Relaxed structures from a DFT study of Sc on Cd's site at the intrinsic stacking fault on (111) in CdTe (F-43m)

They can include metastable forms and reference structures, such as a clean host or a free molecule. Learned potentials proposed many of the starting structures, and made any amorphous part.

A guest at one site (Cd59ScTe60, charge +1), relaxed in r2SCAN:
120
Lattice="13.9106 -8.0313 0 0 16.0625 0 0 0 18.9464" pbc="T T T"
Cd 11.588 -4.015 0
Cd 13.908 0.003 0
Cd 11.596 4.016 0
Cd 9.276 8.035 0
Cd 2.316 12.043 0
Cd 6.957 12.043 0
Te 6.956 -4.015 2.837
Te 11.592 -4.016 2.837
Te 0.002 0.001 2.825
Te 4.636 -0.001 2.832
Te 9.271 0.002 2.826
Te 2.317 4.016 2.832
Te 6.956 4.016 2.832
Te 11.591 4.015 2.837
Te 0.001 8.032 2.837
Te 4.637 8.028 2.825
Te 9.272 8.032 2.837
Te 2.317 12.047 2.837
Cd 9.273 -5.354 3.775
Cd 2.316 -1.337 3.771
Cd 6.957 -1.337 3.771
Cd 11.589 -1.337 3.766
Cd 0 2.675 3.77
Cd 4.637 2.677 3.756
Cd 9.273 2.675 3.771
Cd 2.32 6.694 3.771
Cd 6.953 6.694 3.771
Cd 11.594 6.694 3.766
Cd 0 10.708 3.775
Cd 4.636 10.706 3.765
Te 9.273 -5.354 6.618
Te 13.905 -5.353 6.619
Te 6.956 -1.342 6.62
Te 11.588 -1.337 6.61
Te 4.636 2.677 6.611
Te 9.277 2.678 6.62
Te 2.315 6.696 6.619
Te 6.957 6.696 6.619
Te 11.594 6.695 6.609
Te -0.001 10.708 6.618
Te 4.636 10.705 6.609
Te 2.316 14.72 6.619
Cd 13.903 -2.673 7.55
Cd 2.312 1.335 7.521
Cd 6.96 1.336 7.522
Cd 4.636 5.361 7.521
Cd 9.279 5.358 7.55
Cd 4.636 13.378 7.55
Cd 9.279 -2.679 7.56
Cd 11.596 1.335 7.56
Cd 13.904 5.352 7.56
Cd 2.318 9.377 7.56
Cd 6.954 9.377 7.56
Cd 11.586 9.366 7.56
Te 11.594 -6.695 10.408
Te 9.273 -2.673 10.408
Te 13.902 -2.673 10.4
Te 2.332 1.347 10.422
Te 6.939 1.348 10.423
Te 11.588 1.337 10.408
Te 4.636 5.337 10.422
Te 9.279 5.358 10.4
Te 13.909 5.358 10.408
Te 2.321 9.369 10.408
Te 6.951 9.369 10.408
Te 4.636 13.378 10.4
Sc 4.635 2.678 11.334
Cd 9.273 -5.354 11.364
Cd 13.868 -5.326 11.384
Cd 6.95 -1.388 11.385
Cd 11.586 -1.335 11.376
Cd 9.313 2.705 11.385
Cd 2.273 6.714 11.384
Cd 6.999 6.715 11.385
Cd 11.596 6.696 11.376
Cd -0.001 10.709 11.365
Cd 4.636 10.703 11.376
Cd 2.321 14.675 11.385
Te 4.636 2.677 14.147
Te 9.273 -5.354 14.204
Te 13.904 -5.349 14.214
Te 6.952 -1.346 14.214
Te 11.59 -1.337 14.212
Te 9.279 2.683 14.214
Te 2.31 6.695 14.214
Te 6.962 6.695 14.214
Te 11.593 6.694 14.212
Te -0.001 10.708 14.204
Te 4.636 10.706 14.212
Te 2.32 14.716 14.214
Cd 9.28 -2.684 15.165
Cd 13.901 -2.672 15.173
Cd 2.284 1.319 15.161
Cd 6.989 1.319 15.162
Cd 11.601 1.336 15.165
Cd 13.902 5.347 15.165
Cd 4.636 5.394 15.161
Cd 9.282 5.36 15.173
Cd 2.316 9.38 15.165
Cd 6.957 9.38 15.165
Cd 11.582 9.367 15.165
Cd 4.636 13.375 15.173
Te 11.593 -6.69 17.998
Te 9.271 -2.677 17.998
Te 13.906 -2.674 18.003
Te 2.327 1.344 17.986
Te 6.946 1.344 17.987
Te 11.591 1.341 17.998
Te 4.637 5.344 17.986
Te 9.278 5.357 18.003
Te 2.317 9.367 17.998
Te 6.957 9.368 17.998
Te 0.002 13.385 17.998
Te 4.637 13.38 18.003
Cd 0.003 0.002 18.932
Cd 4.637 -0.008 18.941
Cd 9.271 0.002 18.933
Cd 2.311 4.02 18.94
Cd 6.962 4.02 18.941
Cd 4.637 8.028 18.932

A guest at one site (Cd59ScTe60, charge +1), relaxed in r2SCAN:
120
Lattice="13.9106 -8.0313 0 0 16.0625 0 0 0 18.9464" pbc="T T T"
Te 6.961 -4.019 2.825
Te 11.593 -4.016 2.841
Te 4.646 -0.005 2.828
Te 9.28 -0.003 2.825
Te 13.909 0.008 2.825
Te 2.318 4.028 2.828
Te 6.953 4.015 2.841
Te 11.586 4.012 2.825
Te 4.637 8.039 2.825
Te 9.266 8.029 2.825
Te 13.9 8.026 2.828
Te 2.318 12.05 2.841
Cd 2.318 -1.331 3.729
Cd 0.005 2.674 3.728
Cd 4.631 2.674 3.727
Cd 6.971 -1.347 3.759
Cd 11.599 -1.334 3.769
Cd 9.273 2.668 3.769
Cd 13.902 2.682 3.769
Cd 2.318 6.713 3.759
Cd 6.947 6.698 3.769
Cd 11.575 6.684 3.759
Cd 4.644 10.713 3.769
Cd 9.273 10.7 3.769
Te 9.278 -5.354 6.613
Te 2.318 -1.31 6.628
Te 6.961 -1.342 6.604
Te 11.594 -1.342 6.613
Te 0.025 2.662 6.627
Te 4.611 2.663 6.627
Te 9.269 2.677 6.613
Te 2.318 6.701 6.604
Te 6.953 6.689 6.613
Te 11.585 6.689 6.604
Te 0.002 10.712 6.613
Te 4.635 10.712 6.613
Cd 4.678 -2.696 7.587
Cd 9.279 -2.68 7.576
Sc 2.318 1.339 7.573
Cd 6.991 1.312 7.587
Cd 11.592 1.338 7.571
Cd 13.869 5.337 7.586
Cd 0.004 5.398 7.587
Cd 4.631 5.399 7.586
Cd 9.268 5.351 7.576
Cd 11.556 9.343 7.587
Cd 2.318 9.377 7.577
Cd 6.955 9.37 7.571
Te 4.644 -2.678 10.417
Te 9.274 -2.677 10.413
Te 2.318 1.339 10.38
Te 6.96 1.333 10.417
Te 11.592 1.339 10.41
Te 0.002 5.362 10.417
Te 4.634 5.362 10.417
Te 9.272 5.354 10.413
Te 13.902 5.353 10.417
Te 2.318 9.371 10.414
Te 6.955 9.37 10.41
Te 11.586 9.364 10.417
Cd 9.265 -5.35 11.372
Cd 13.869 -5.33 11.378
Cd 6.964 -1.344 11.383
Cd 11.584 -1.333 11.372
Cd 4.677 2.701 11.378
Cd 9.281 2.681 11.372
Cd 13.909 2.668 11.372
Cd 2.318 6.704 11.383
Cd 6.962 6.698 11.372
Cd 11.582 6.688 11.383
Cd 4.637 10.699 11.372
Cd 2.318 14.677 11.378
Te 9.274 -5.354 14.209
Te 2.318 -1.334 14.205
Te 6.958 -1.34 14.217
Te 11.592 -1.339 14.209
Te 0.003 2.675 14.205
Te 4.633 2.675 14.206
Te 9.273 2.677 14.209
Te 2.318 6.696 14.217
Te 6.954 6.692 14.209
Te 11.589 6.691 14.217
Te 0 10.709 14.209
Te 4.636 10.709 14.209
Cd 4.639 -2.679 15.154
Cd 9.278 -2.68 15.16
Cd 2.318 1.339 15.158
Cd 6.958 1.338 15.155
Cd 11.592 1.339 15.152
Cd -0.001 5.357 15.154
Cd 4.637 5.357 15.155
Cd 9.268 5.351 15.16
Cd 13.908 5.352 15.155
Cd 2.318 9.376 15.16
Cd 6.955 9.37 15.152
Cd 11.589 9.37 15.155
Te 11.591 -6.691 17.993
Te 9.277 -2.679 17.998
Te 13.909 -2.677 17.993
Te 2.318 1.339 17.994
Te 6.955 1.34 17.994
Te 11.592 1.339 17.989
Te 4.638 5.354 17.994
Te 9.269 5.352 17.998
Te 2.318 9.375 17.998
Te 6.955 9.37 17.99
Te 0 13.384 17.993
Te 4.636 13.385 17.993
Cd 6.957 -4.017 18.928
Cd 11.595 -4.017 18.94
Cd 4.639 -0.001 18.924
Cd 9.276 0 18.928
Cd 2.318 4.019 18.924
Cd 6.952 4.014 18.94
Cd 11.59 4.014 18.928
Cd -0.001 8.034 18.928
Cd 4.637 8.034 18.928
Cd 9.271 8.031 18.928
Cd 13.907 8.03 18.924
Cd 2.318 12.051 18.94

A guest at one site (Cd59ScTe60, charge +1), relaxed in r2SCAN:
120
Lattice="13.9106 -8.0313 0 0 16.0625 0 0 0 18.9464" pbc="T T T"
Cd 11.574 -4.006 0.012
Cd 9.28 0.001 0.006
Cd 13.905 0.006 0.006
Cd 6.97 4.025 0.012
Cd 11.588 4.009 0.006
Cd 4.64 8.038 0.006
Cd 9.265 8.032 0.006
Cd 2.317 12.028 0.012
Cd 6.957 12.041 0.006
Te 11.586 -4.012 2.841
Te 0.009 0.006 2.822
Te 4.626 0.006 2.822
Te 9.27 0.003 2.837
Te 13.908 -0.003 2.838
Te 2.317 4.004 2.823
Te 6.96 4.019 2.841
Te 11.595 4.017 2.838
Te 4.637 8.028 2.838
Te 9.275 8.034 2.837
Te 2.317 12.041 2.841
Te 6.95 12.048 2.837
Cd 13.902 -5.35 3.776
Cd 6.949 -1.335 3.773
Cd 11.588 -1.335 3.784
Cd 4.643 2.681 3.776
Cd 9.278 2.678 3.784
Cd 13.908 2.673 3.784
Cd 2.317 6.687 3.773
Cd 6.958 6.697 3.784
Cd 11.596 6.696 3.773
Cd 4.637 10.704 3.784
Cd 9.268 10.71 3.784
Cd 2.317 14.717 3.776
Te 9.272 -5.354 6.622
Te 13.909 -5.353 6.616
Te 2.317 -1.339 6.615
Te 6.95 -1.336 6.613
Te 11.591 -1.337 6.622
Te 4.636 2.678 6.616
Te 9.273 2.677 6.622
Te 13.909 2.677 6.622
Te 2.317 6.689 6.614
Te 6.954 6.693 6.622
Te 11.595 6.695 6.613
Te 4.636 10.708 6.622
Cd 2.317 1.339 7.546
Cd 11.591 -6.692 7.561
Cd 4.636 -2.677 7.561
Cd 9.269 -2.675 7.556
Cd 13.909 -2.676 7.561
Cd 6.954 1.339 7.561
Cd 11.591 1.339 7.565
Cd 4.636 5.354 7.561
Cd 9.276 5.356 7.556
Cd 2.317 9.367 7.557
Cd 6.954 9.37 7.565
Cd -0.001 13.386 7.561
Te 9.271 -2.676 10.405
Te 13.907 -2.672 10.415
Te 2.317 1.339 10.406
Te 6.958 1.338 10.415
Te 11.591 1.339 10.413
Te 4.637 5.359 10.415
Te 9.274 5.355 10.405
Te 13.906 5.351 10.414
Te 2.317 9.368 10.405
Te 6.954 9.37 10.413
Te 11.586 9.37 10.414
Te 4.638 13.382 10.415
Cd 13.903 -5.35 11.316
Cd 6.957 -1.34 11.349
Cd 4.641 2.681 11.316
Cd 2.317 6.697 11.35
Cd 11.587 6.691 11.349
Cd 2.317 14.718 11.316
Cd 9.266 -5.348 11.354
Cd 11.583 -1.336 11.354
Cd 9.278 2.683 11.354
Cd 6.962 6.695 11.355
Cd 0.001 10.701 11.354
Cd 4.633 10.701 11.354
Te 9.274 -5.351 14.202
Te 2.317 -1.324 14.216
Te 6.959 -1.342 14.198
Te 11.589 -1.342 14.202
Te 0.011 2.67 14.216
Te 4.623 2.67 14.216
Te 9.27 2.68 14.202
Te 2.317 6.7 14.199
Te 6.955 6.689 14.203
Te 11.584 6.689 14.198
Te 0.002 10.709 14.203
Te 4.632 10.709 14.202
Sc 2.317 1.339 15.115
Cd 4.679 -2.7 15.176
Cd 9.278 -2.68 15.166
Cd 6.996 1.312 15.176
Cd 11.591 1.339 15.156
Cd 13.865 5.332 15.176
Cd 0 5.404 15.176
Cd 4.633 5.404 15.176
Cd 9.266 5.351 15.167
Cd 11.548 9.343 15.176
Cd 2.317 9.377 15.167
Cd 6.954 9.37 15.156
Te 2.318 1.339 17.93
Te 11.586 -6.683 18.001
Te 9.264 -2.672 17.998
Te 13.898 -2.678 18.001
Te 6.959 1.349 18.001
Te 11.591 1.339 17.992
Te 4.647 5.354 18.001
Te 9.28 5.359 17.998
Te 2.317 9.361 17.999
Te 6.954 9.37 17.992
Te 0.005 13.377 18.001
Te 4.629 13.376 18.001
Cd 4.669 -0.019 18.944
Cd 2.317 4.055 18.944
Cd 13.876 8.013 18.943

A guest at one site (Cd59ScTe60, charge +1), relaxed in r2SCAN:
120
Lattice="13.9106 -8.0313 0 0 16.0625 0 0 0 18.9464" pbc="T T T"
Te 6.953 -4.012 2.827
Te 11.596 -4.015 2.827
Te 4.637 0.028 2.842
Te 9.281 -0.004 2.82
Te 2.342 4.002 2.843
Te 6.931 4.003 2.842
Te 11.588 4.015 2.827
Te 0.002 8.028 2.826
Te 4.637 8.04 2.82
Te 9.271 8.028 2.827
Te 13.903 8.027 2.819
Te 2.32 12.051 2.827
Cd 9.274 -5.354 3.781
Cd 13.873 -5.382 3.797
Cd 6.997 -1.357 3.796
Cd 11.599 -1.342 3.786
Sc 4.637 2.677 3.778
Cd 9.309 2.651 3.796
Cd 2.323 6.739 3.797
Cd 6.95 6.739 3.797
Cd 11.584 6.689 3.786
Cd 0 10.708 3.781
Cd 4.636 10.717 3.785
Cd 2.276 14.706 3.797
Te 9.274 -5.354 6.617
Te 13.906 -5.345 6.623
Te 6.95 -1.347 6.623
Te 11.585 -1.335 6.618
Te 4.637 2.676 6.586
Te 9.278 2.686 6.623
Te 2.308 6.692 6.623
Te 6.965 6.692 6.623
Te 11.598 6.696 6.618
Te 0 10.709 6.617
Te 4.637 10.701 6.618
Te 2.324 14.716 6.623
Cd 9.278 -2.682 7.579
Cd 13.895 -2.668 7.584
Cd 2.278 1.316 7.582
Cd 6.997 1.315 7.583
Cd 11.599 1.338 7.579
Cd 13.906 5.349 7.578
Cd 4.637 5.399 7.581
Cd 9.289 5.363 7.584
Cd 2.316 9.377 7.579
Cd 6.957 9.376 7.578
Cd 11.585 9.369 7.579
Cd 4.637 13.368 7.584
Te 11.593 -6.694 10.416
Te 4.637 -2.678 10.418
Te 9.275 -2.676 10.416
Te 2.322 1.341 10.41
Te 6.951 1.341 10.411
Te 11.592 1.337 10.416
Te -0.001 5.355 10.418
Te 4.637 5.35 10.409
Te 9.275 5.355 10.418
Te 2.32 9.37 10.416
Te 6.954 9.37 10.415
Te -0.001 13.387 10.415
Cd 9.274 -5.354 11.362
Cd 13.908 -5.353 11.363
Cd 6.956 -1.342 11.363
Cd 11.592 -1.338 11.37
Cd 4.636 2.678 11.368
Cd 9.276 2.678 11.363
Cd 2.316 6.694 11.363
Cd 6.957 6.694 11.363
Cd 11.593 6.693 11.369
Cd 0 10.708 11.362
Cd 4.637 10.708 11.369
Cd 2.318 14.721 11.363
Te 9.274 -5.354 14.204
Te 2.317 -1.339 14.207
Te 6.957 -1.339 14.207
Te 11.598 -1.342 14.212
Te -0.001 2.676 14.207
Te 4.637 2.677 14.209
Te 9.275 2.676 14.207
Te 2.319 6.695 14.206
Te 6.955 6.694 14.206
Te 11.587 6.69 14.212
Te 0 10.708 14.204
Te 4.637 10.715 14.212
Cd 9.277 -2.679 15.144
Cd 2.316 1.337 15.139
Cd 6.958 1.337 15.14
Cd 11.595 1.337 15.144
Cd 4.637 5.357 15.139
Cd 13.908 5.352 15.144
Cd 2.318 9.374 15.144
Cd 6.955 9.373 15.144
Cd 11.589 9.368 15.144
Cd 4.637 -2.671 15.151
Cd 0.006 5.351 15.152
Cd 9.269 5.351 15.151
Te 4.637 -2.675 18
Te 9.279 -2.681 17.987
Te 2.308 1.333 17.99
Te 6.965 1.333 17.99
Te 11.598 1.336 17.987
Te 0.002 5.353 18
Te 4.636 5.366 17.99
Te 9.272 5.353 18
Te 13.904 5.351 17.987
Te 2.317 9.378 17.987
Te 6.955 9.377 17.987
Te 11.585 9.367 17.987
Cd 6.963 -4.011 18.93
Cd 11.592 -4.024 18.93
Cd 4.636 0.006 18.891
Cd 9.29 -0.009 18.922
Cd 2.324 4.013 18.891
Cd 6.95 4.013 18.889
Cd 11.592 4.007 18.931
Cd 0.007 8.036 18.93
Cd 9.265 8.035 18.93
Cd 13.894 8.023 18.921
Cd 4.636 8.05 18.922
Cd 2.311 12.052 18.93

A guest at one site (Cd59ScTe60, charge +1), relaxed in r2SCAN:
120
Lattice="13.9106 -8.0313 0 0 16.0625 0 0 0 18.9464" pbc="T T T"
Cd 6.962 -4.02 0.002
Cd 11.596 -3.969 0.013
Cd 4.674 -0.027 0.013
Cd 13.909 0.009 0.002
Cd 6.947 4.012 0.002
Cd 11.55 3.998 0.012
Cd 2.313 4.062 0.013
Cd 9.236 8.005 0.013
Cd 2.361 12.027 0.013
Te 6.947 -4.011 2.834
Te 11.58 -4.016 2.839
Te 0 0 2.796
Te 4.64 0.009 2.838
Te 9.272 0 2.83
Te 2.327 4.015 2.838
Te 6.961 4.02 2.834
Te 11.596 4.007 2.838
Te -0.001 8.023 2.834
Te 4.636 8.031 2.83
Te 9.268 8.041 2.838
Te 2.311 12.038 2.838
Cd 9.257 -5.345 3.794
Cd 13.909 -5.309 3.79
Cd 2.357 -1.362 3.791
Cd 6.961 -1.339 3.789
Cd 11.587 -1.332 3.789
Cd 4.651 2.686 3.794
Cd 9.269 2.671 3.789
Cd 13.909 2.659 3.793
Cd 2.321 6.699 3.788
Cd 6.946 6.692 3.788
Cd 11.552 6.671 3.789
Cd 4.64 10.702 3.789
Te 9.268 -5.352 6.624
Te 2.31 -1.334 6.615
Te 6.953 -1.336 6.621
Te 11.589 -1.341 6.621
Te -0.001 2.669 6.614
Te 4.64 2.68 6.624
Te 9.276 2.677 6.621
Te 2.319 6.69 6.621
Te 6.955 6.696 6.621
Te 11.598 6.697 6.614
Te -0.001 10.703 6.623
Te 4.633 10.708 6.621
Cd 11.584 -6.689 7.568
Cd 4.635 -2.677 7.564
Cd 9.27 -2.675 7.573
Cd 2.325 1.343 7.568
Cd 6.958 1.34 7.573
Cd 11.591 1.335 7.573
Cd 13.909 5.345 7.568
Cd -0.001 5.353 7.563
Cd 4.639 5.357 7.573
Cd 9.273 5.355 7.563
Cd 2.318 9.366 7.573
Cd 6.951 9.371 7.573
Te 11.591 -6.693 10.411
Te 4.636 -2.677 10.407
Te 9.273 -2.679 10.415
Te 2.317 1.338 10.411
Te 6.952 1.339 10.416
Te 11.593 1.34 10.415
Te -0.001 5.354 10.407
Te 4.635 5.352 10.415
Te 9.273 5.354 10.407
Te 2.316 9.371 10.415
Te 6.956 9.371 10.416
Te -0.001 13.385 10.411
Cd 2.318 -1.339 11.348
Cd -0.001 2.678 11.348
Cd 11.59 6.692 11.348
Cd 9.274 -5.355 11.362
Cd 6.954 -1.339 11.353
Cd 11.591 -1.338 11.353
Cd 4.634 2.676 11.362
Cd 9.272 2.677 11.353
Cd 2.317 6.693 11.353
Cd 6.954 6.692 11.353
Cd -0.001 10.71 11.362
Cd 4.636 10.708 11.353
Te 9.275 -5.355 14.215
Te 2.327 -1.344 14.204
Te 6.96 -1.343 14.201
Te 11.591 -1.331 14.201
Te -0.001 2.689 14.203
Te 4.634 2.676 14.214
Te 9.266 2.674 14.201
Te 2.317 6.7 14.201
Te 6.948 6.689 14.201
Te 11.581 6.686 14.204
Te -0.001 10.711 14.215
Te 4.642 10.705 14.201
Cd 11.597 -6.696 15.103
Cd 4.651 -2.686 15.138
Cd 9.281 -2.673 15.145
Cd 2.312 1.336 15.104
Cd 6.954 1.329 15.144
Cd 11.583 1.344 15.144
Cd 9.256 5.345 15.138
Cd -0.001 5.373 15.138
Cd 4.628 5.359 15.144
Cd 2.325 9.375 15.144
Cd 6.955 9.361 15.145
Cd -0.001 13.392 15.104
Te 11.613 -6.705 18.003
Te 4.643 -2.681 17.982
Te 9.275 -2.681 17.988
Te 2.295 1.326 18.004
Te 6.95 1.339 17.988
Te 11.593 1.342 17.988
Te -0.001 5.363 17.982
Te 4.634 5.351 17.988
Te 9.265 5.35 17.983
Te 2.315 9.373 17.988
Te 6.958 9.37 17.988
Te 0 13.411 18.003
Sc 13.909 -8.031 18.934
Cd 9.272 0 18.942
Cd 4.636 8.031 18.942
